Relaxed structures: Fm-3m Pt(111) on P21/c MoO2(100)

4 cells of Pt(111) on 1 of MoO2(100), with [1-21] along [010]; the film is strained by +1.3% and +0.9% in the plane and −1.3% along its normal. The learned potential PET-MAD placed the film on the substrate, for up to three pairs of terminations. DFT then relaxed up to 6 Å on each side of the interface, with the rest of the substrate held and the rest of the film rigid, and the same atoms of each slab alone.

The interface (Mo12O24Pt24), relaxed in r2SCAN+rVV10:
60
Lattice="4.8651 0 0 0 5.6361 0 0 0 40.32" pbc="T T F"
O 1.11 2.232 7.002
O 1.326 5.053 7.003
Mo 0.163 0.651 7.748
Mo 2.275 3.469 7.747
O 3.524 1.947 8.213
O 3.774 4.765 8.211
O 1.075 1.069 9.363
O 1.359 3.888 9.36
Mo 2.508 2.322 9.922
Mo 4.791 5.139 9.919
O 3.407 0.657 10.679
O 3.895 3.472 10.678
O 1.475 2.28 11.71
O 0.959 5.097 11.71
Mo 2.395 0.596 12.503
Mo 0.038 3.414 12.503
O 3.8 1.85 13.068
O 3.498 4.668 13.068
O 1.367 1.037 14.141
O 1.066 3.855 14.141
Mo 4.827 2.291 14.705
Mo 2.471 5.109 14.705
O 3.907 0.603 15.464
O 3.392 3.422 15.465
O 0.963 2.255 16.508
O 1.472 5.074 16.509
Mo 0.036 0.565 17.285
Mo 2.396 3.382 17.284
O 3.494 1.823 17.83
O 3.804 4.641 17.831
O 1.103 0.969 18.898
O 1.331 3.789 18.898
Mo 2.456 2.246 19.502
Mo 4.84 5.063 19.502
O 3.543 0.684 20.12
O 3.759 3.498 20.122
Pt 1.291 2.094 22.032
Pt 1.179 4.908 22.037
Pt 3.632 0.65 22.166
Pt 3.709 3.465 22.17
Pt 0.422 0.649 24.367
Pt 2.86 2.048 24.406
Pt 0.431 3.463 24.387
Pt 2.851 4.861 24.393
Pt 2.036 0.625 26.607
Pt 4.48 2.034 26.621
Pt 2.042 3.448 26.613
Pt 4.472 4.856 26.634
Pt 3.655 0.623 28.828
Pt 1.223 2.032 28.828
Pt 3.655 3.441 28.828
Pt 1.223 4.85 28.828
Pt 0.414 0.624 31.045
Pt 2.847 2.033 31.045
Pt 0.414 3.442 31.045
Pt 2.847 4.851 31.045
Pt 2.036 0.627 33.302
Pt 4.469 2.036 33.302
Pt 2.036 3.445 33.302
Pt 4.469 4.854 33.302

The strained slab of Fm-3m Pt(111) alone (Pt24), relaxed in r2SCAN+rVV10:
24
Lattice="4.8651 0 0 0 5.6361 0 0 0 25.6" pbc="T T F"
Pt 3.691 0.62 7.251
Pt 1.258 2.029 7.251
Pt 3.691 3.438 7.251
Pt 1.258 4.847 7.251
Pt 0.439 0.617 9.503
Pt 2.872 2.026 9.503
Pt 0.439 3.435 9.503
Pt 2.872 4.844 9.503
Pt 2.054 0.615 11.709
Pt 4.487 2.024 11.709
Pt 2.054 3.433 11.709
Pt 4.487 4.842 11.709
Pt 3.677 0.614 13.909
Pt 1.244 2.023 13.909
Pt 3.677 3.432 13.909
Pt 1.244 4.841 13.909
Pt 0.436 0.615 16.125
Pt 2.868 2.024 16.125
Pt 0.436 3.433 16.125
Pt 2.868 4.842 16.125
Pt 2.058 0.618 18.382
Pt 4.49 2.027 18.382
Pt 2.058 3.436 18.382
Pt 4.49 4.845 18.382
